Relaxed surfaces of Be2Si2C3 (I-4m2)

Miller indices refer to the conventional cell with roughly a = 3.1 Å, c = 13.4 Å. A slab's termination, or an adsorbate's site, needn't be the most stable one. Unless it was free, the lattice is the bulk crystal's, which may come from another functional.

A (101) slab (8 Be, 12 C and 8 Si atoms), relaxed in r2SCAN with the first 10 atoms held:
28
Lattice="3.0319 0 0 -1.5159 6.836 0 0 0 25.0489" pbc="T T F"
Be 1.516 5.491 10.798
C 0 6.532 11.035
Si 0 2.972 11.78
C 1.516 4.114 12.039
Be 0 5.155 12.276
Si 1.516 0.503 12.773
C 0 1.569 13.015
Be 1.516 4.819 13.754
C 0 5.86 13.991
Si 0 2.299 14.736
C 0 2.763 7.091
Si 1.516 1.862 7.222
Be 1.516 6.309 7.991
C 1.516 0.309 8.145
Si 0 3.638 8.701
C 1.516 4.789 8.973
Be 0 5.794 9.305
Si 1.516 1.191 9.876
C 0 2.272 10.067
C 1.516 3.402 14.982
Be 0 4.481 15.191
Si 0 6.631 15.829
C 0 0.906 16.055
Be 1.516 4.258 16.631
C 0 5.135 16.85
Si 0 1.946 17.567
C 1.516 2.841 18.09
Be 0 4.09 18.153

A (116) slab (14 Be, 21 C and 14 Si atoms), relaxed in r2SCAN:
49
Lattice="4.2877 0 0 0 9.2627 0 0 0 23.037" pbc="T T F"
C 3.212 4.634 6.834
Be 2.344 9.209 6.806
C 3.148 1.478 6.896
C 3.414 7.848 6.959
Be 4.255 0.143 7.13
Si 3.986 3.043 7.071
Si 4.068 6.19 7.059
Si 2.106 4.671 8.309
C 1.137 0.028 8.409
Si 2.112 1.6 8.449
C 1.032 3.125 8.385
C 1.114 6.278 8.415
Be 2.228 7.783 8.408
Be 0.131 7.81 8.466
Si 4.274 0.131 10.011
C 3.208 1.665 9.983
Si 4.27 3.2 9.963
C 3.208 4.773 9.99
Be 0.004 6.283 9.979
Be 2.17 6.255 9.955
C 3.235 7.795 9.951
C 1.082 0.166 11.519
Si 2.151 1.707 11.515
Be 0.003 4.797 11.519
Be 2.152 4.797 11.519
C 1.079 6.302 11.486
Si 2.151 7.887 11.522
C 1.079 3.292 11.551
Si 4.274 0.2 13.026
C 3.208 4.821 13.047
C 3.235 1.799 13.086
Be 0.004 3.311 13.058
Be 2.17 3.339 13.082
Si 4.27 6.394 13.074
C 3.208 7.929 13.054
C 1.137 0.303 14.628
Be 0.131 1.784 14.571
Be 2.228 1.811 14.629
C 1.114 3.316 14.623
Si 2.112 7.994 14.588
Si 2.106 4.923 14.728
C 1.032 6.469 14.652
Be 4.255 0.188 15.907
Si 4.068 3.404 15.978
Si 3.986 6.551 15.966
C 3.414 1.746 16.078
C 3.148 8.116 16.141
Be 2.344 0.385 16.231
C 3.212 4.96 16.203

A (103) slab (10 Be, 15 C and 10 Si atoms), relaxed in r2SCAN with the first 11 atoms held:
35
Lattice="3.0319 0 0 -1.5159 8.0694 0 0 0 25" pbc="T T F"
Be 0 3.798 10.627
Si 0 0.239 11.869
Be 1.516 2.943 11.879
Si 0 5.647 11.889
C 1.516 1.207 12.529
C 0 3.825 12.48
C 1.516 6.551 12.505
Be 0 2.089 13.131
Be 1.516 1.235 14.383
Si 0 3.939 14.393
Si 1.516 6.6 14.374
Si -0.003 3.702 6.559
Be 1.517 6.471 7.06
Si 1.515 0.901 7.219
C 0 1.889 7.377
C 1.516 4.685 7.358
C 0 7.204 7.507
Be 0.001 5.433 8.041
Si 0.002 1.944 9.338
Be 1.516 4.661 9.345
Si 0 7.316 9.437
C 0 5.502 9.942
C -0.001 0.185 9.998
C 1.517 2.92 9.965
C -0.001 2.139 14.893
C 1.516 4.853 15.023
C 0 7.571 14.989
Be 0 0.51 15.661
Be 0.002 7.617 16.857
Si 1.519 4.885 16.976
C 0.003 0.399 17.428
Si 0.003 2.196 17.375
C 1.519 3.149 17.526
C 0.003 5.922 17.558
Be 1.518 6.862 18.091

A (102) slab (32 Be, 48 C and 32 Si atoms), relaxed in r2SCAN with the first 42 atoms held:
112
Lattice="6.0637 0 0 0 14.6459 0 0 0 24.7592" pbc="T T F"
Si 0 8.106 10.547
Si 3.032 8.106 10.547
C 0 11.791 10.558
C 3.032 11.791 10.558
Be 1.516 5.44 11
Be 4.548 5.44 11
C 1.516 9.102 11
C 4.548 9.102 11
Be 1.516 12.763 11
Be 4.548 12.763 11
C 0 6.412 11.442
C 3.032 6.412 11.442
Si 0 2.774 11.453
Si 3.032 2.774 11.453
Si 1.516 0.155 11.927
Si 4.548 0.155 11.927
C 1.516 3.841 11.938
C 4.548 3.841 11.938
C 0 1.151 12.38
C 3.032 1.151 12.38
Be 0 4.812 12.38
Be 3.032 4.812 12.38
Be 0 12.135 12.38
Be 3.032 12.135 12.38
Si 1.516 9.469 12.832
Si 4.548 9.469 12.832
C 1.516 13.107 12.822
C 4.548 13.107 12.822
Si 0 6.851 13.307
Si 3.032 6.851 13.307
C 0 10.536 13.318
C 3.032 10.536 13.318
Be 1.516 4.185 13.76
Be 4.548 4.185 13.76
C 1.516 7.846 13.76
C 4.548 7.846 13.76
Be 1.516 11.508 13.76
Be 4.548 11.508 13.76
Si 0 1.519 14.212
Si 3.032 1.519 14.212
C 0 5.157 14.202
C 3.032 5.157 14.202
Be 0 0.103 7.132
Be 3.032 0.103 7.132
Be 0 2.112 7.162
Be 3.032 2.112 7.162
C 1.516 1.162 7.297
C 4.548 1.162 7.297
C 0 13.039 7.508
C 3.032 13.039 7.508
Si 1.516 12.177 7.572
Si 4.548 12.177 7.572
Si 0 9.354 8.074
Si 3.032 9.354 8.074
C 1.516 10.369 8.152
C 4.548 10.369 8.152
Be 1.516 6.828 8.38
Be 4.548 6.828 8.38
Si 0 3.943 8.547
Si 3.032 3.943 8.547
C 0 7.657 8.682
C 3.032 7.657 8.682
C 1.516 5.116 8.984
C 4.548 5.116 8.984
Si 1.516 1.314 9.196
Si 4.548 1.314 9.196
C 0 2.386 9.65
C 3.032 2.386 9.65
Be 0 5.977 9.575
Be 3.032 5.977 9.575
Be 0 13.518 9.573
Be 3.032 13.518 9.573
Si 1.516 10.73 10.133
Si 4.548 10.73 10.133
C 1.516 14.332 10.11
C 4.548 14.332 10.11
C 1.516 2.584 14.658
C 4.548 2.584 14.658
Si 1.516 13.595 14.699
Si 4.548 13.595 14.699
Be 0 10.865 15.135
Be 3.032 10.865 15.135
Be 0 3.62 15.155
Be 3.032 3.62 15.155
C 0 14.569 15.192
C 3.032 14.569 15.192
C 1.516 11.799 15.545
C 4.548 11.799 15.545
Si 1.516 8.158 15.691
Si 4.548 8.158 15.691
C 0 9.29 16.098
C 3.032 9.29 16.098
Be 1.516 10.183 16.445
Be 4.548 10.183 16.445
Be 1.516 2.864 16.495
Be 4.548 2.864 16.495
Si 0 5.585 16.455
Si 3.032 5.585 16.455
C 1.516 6.554 16.514
C 4.548 6.554 16.514
C 0 3.844 16.913
C 3.032 3.844 16.913
Si 0 0.323 17.159
Si 3.032 0.323 17.159
Si 1.516 12.564 17.235
Si 4.548 12.564 17.235
C 1.516 1.391 17.559
C 4.548 1.391 17.559
C 0 13.243 17.808
C 3.032 13.243 17.808
Be 0 2.431 17.908
Be 3.032 2.431 17.908

A (102) slab (32 Be, 48 C and 32 Si atoms), relaxed in r2SCAN with the first 42 atoms held:
112
Lattice="6.0637 0 0 0 14.6459 0 0 0 24.7592" pbc="T T F"
Si 0 8.106 10.547
Si 3.032 8.106 10.547
C 0 11.791 10.558
C 3.032 11.791 10.558
Be 1.516 5.44 11
Be 4.548 5.44 11
C 1.516 9.102 11
C 4.548 9.102 11
Be 1.516 12.763 11
Be 4.548 12.763 11
C 0 6.412 11.442
C 3.032 6.412 11.442
Si 0 2.774 11.453
Si 3.032 2.774 11.453
Si 1.516 0.155 11.927
Si 4.548 0.155 11.927
C 1.516 3.841 11.938
C 4.548 3.841 11.938
C 0 1.151 12.38
C 3.032 1.151 12.38
Be 0 4.812 12.38
Be 3.032 4.812 12.38
Be 0 12.135 12.38
Be 3.032 12.135 12.38
Si 1.516 9.469 12.832
Si 4.548 9.469 12.832
C 1.516 13.107 12.822
C 4.548 13.107 12.822
Si 0 6.851 13.307
Si 3.032 6.851 13.307
C 0 10.536 13.318
C 3.032 10.536 13.318
Be 1.516 4.185 13.76
Be 4.548 4.185 13.76
C 1.516 7.846 13.76
C 4.548 7.846 13.76
Be 1.516 11.508 13.76
Be 4.548 11.508 13.76
Si 0 1.519 14.212
Si 3.032 1.519 14.212
C 0 5.157 14.202
C 3.032 5.157 14.202
Be 0 0.104 7.134
Be 3.032 0.104 7.134
Be 0 2.111 7.163
Be 3.032 2.111 7.163
C 1.516 1.164 7.298
C 4.548 1.164 7.298
C 0 13.041 7.511
C 3.032 13.041 7.511
Si 1.516 12.176 7.574
Si 4.548 12.176 7.574
Si 0 9.353 8.063
Si 3.032 9.353 8.063
C 1.516 10.37 8.154
C 4.548 10.37 8.154
Be 1.516 6.829 8.379
Be 4.548 6.829 8.379
Si 0 3.944 8.551
Si 3.032 3.944 8.551
C 0 7.657 8.685
C 3.032 7.657 8.685
C 1.516 5.115 8.98
C 4.548 5.115 8.98
Si 1.516 1.313 9.199
Si 4.548 1.313 9.199
Be 0 5.983 9.574
Be 3.032 5.983 9.574
Be 0 13.516 9.573
Be 3.032 13.516 9.573
C 0 2.382 9.651
C 3.032 2.382 9.651
Si 1.516 10.729 10.129
Si 4.548 10.729 10.129
C 1.516 14.331 10.11
C 4.548 14.331 10.11
C 1.516 2.576 14.656
C 4.548 2.576 14.656
Si 1.516 13.596 14.7
Si 4.548 13.596 14.7
Be 0 3.61 15.132
Be 3.032 3.61 15.132
Be 0 10.871 15.135
Be 3.032 10.871 15.135
C 0 14.571 15.195
C 3.032 14.571 15.195
C 1.516 11.802 15.546
C 4.548 11.802 15.546
Si 1.516 8.168 15.679
Si 4.548 8.168 15.679
C 0 9.293 16.099
C 3.032 9.293 16.099
Si 0 5.581 16.366
Si 3.032 5.581 16.366
Be 1.516 10.19 16.447
Be 4.548 10.19 16.447
Be 1.516 2.823 16.465
Be 4.548 2.823 16.465
C 1.516 6.551 16.475
C 4.548 6.551 16.475
C 0 3.849 16.9
C 3.032 3.849 16.9
Si 0 0.322 17.161
Si 3.032 0.322 17.161
Si 1.516 12.565 17.239
Si 4.548 12.565 17.239
C 1.516 1.395 17.56
C 4.548 1.395 17.56
C 0 13.244 17.809
C 3.032 13.244 17.809
Be 0 2.439 17.909
Be 3.032 2.439 17.909
